Computed properties of MgGeTeO6 (P312)

This crystal was derived from CaGeTeO6 (P312; itself a constructed crystal) by replacing Ca by Mg.

Structure relaxed by HSE06 in the program VASP. Also run on that structure: G0W0@HSE06 (VASP). Relaxed separately: r2SCAN (VASP).

Computing times, on virtual CPUs of a shared Intel Xeon server
Method | k-points | One run
HSE06 (VASP) | 3×3×3 | not given
r2SCAN (VASP) | 6×6×5 | not given
SCAN (GPAW) | 6×6×5 | 6.5 min on 2 CPUs
HSE12s (VASP) | 4×4×3 | not given
G0W0@HSE06 (VASP) | 3×3×3 | not given
evGW0@r2SCAN (VASP) | 3×3×3 | not given
RPA@r2SCAN (VASP) | n/a | not given
G0W0+BSE (VASP) | 6×6×5 | not given
One run is the wall time to compute the 9-atom cell from scratch, at fixed geometry with those k-points, plus any analysis of its bands, orbitals and charges, which differs between methods. Semilocal runs correct the energies, forces and stresses of HSE06 (VASP) for a coarse k-mesh, and a single run's time leaves them out. The time of a method with +BSE in its name includes its semilocal bands and screening, but not the run whose gap it borrows. The RPA's time for a cell covers about twenty starts of its program, on the primitive cell and several k-meshes, which count as one run.

The G0W0@HSE06 gap is rough, as its basis and k-mesh aren't fully converged. Spin-orbit coupling is left out of the properties listed below, though the crystal holds Te. The HSE06 k-mesh is coarse, which can put its gap about 0.1 eV off.

{"space_group": "P312 (No. 149)", "abc_angstrom": [4.956, 4.956, 4.56], "angles": [90, 90, 120], "sites": [["O", "6l", 0.0031, 0.6443, 0.2728], ["Mg", "1a", 0, 0, 0], ["Ge", "1d", 0.3333, 0.6667, 0.5], ["Te", "1f", 0.6667, 0.3333, 0.5]]}

Mg has 6 O at 2.16 Å; Ge has 6 O at 1.89 Å; Te has 6 O at 1.91 Å.

At 0 K, PBEsol in the program VASP finds no imaginary vibration at the zone centre. The RPA's numerical error is about 5 meV per atom in a crystal with a clear gap and 15 in one without, or at times three times that, so it doesn't resolve smaller differences. In RPA@r2SCAN (VASP), at the HSE06 geometry, this crystal's formation energy from the elements is −1.857 eV/atom.

Property | Method and value
Band gap (eV) | HSE06 gives 4.84, G0W0@HSE06 gives 6.25, r2SCAN gives 3.47
Formation energy (eV/atom) | HSE06 gives −1.714, r2SCAN gives −1.855
Volume per atom (Å³) | HSE06 gives 10.78, r2SCAN gives 10.77
Bulk modulus (GPa) | HSE06 gives 138, r2SCAN gives 140
Harmonic-mean electron mass (m_e) | r2SCAN gives 0.377
Shear modulus (GPa) | HSE06 gives 78, r2SCAN gives 81

In HSE06 the gap is indirect; the conduction edge is mainly Te s, O s and O p. The self-consistent evGW0@r2SCAN in the program VASP gives a band gap of 6.06 eV. Excitons were added by the Bethe-Salpeter equation (G0W0+BSE, in VASP), on r2SCAN bands moved rigidly to the gap of G0W0@HSE06. In tests, such excitons' binding energies lay 10 to 90% above those of published calculations. The ions are held still. In a polar crystal their screening weakens the real binding, at times severalfold if it is well under 1 eV. The equation's k-mesh and limited bands can put its refractive index 5% off, or 10% near the absorption edge. Too narrow a borrowed gap puts the excitons too low by as much, and an index too high. In G0W0+BSE, the lowest direct exciton's binding energy is 0.75 eV, the lowest bright exciton's energy is 5.69 eV and the mean refractive index at 589 nm is 1.82. The binding energy counts from the smallest direct gap, and that exciton is bright.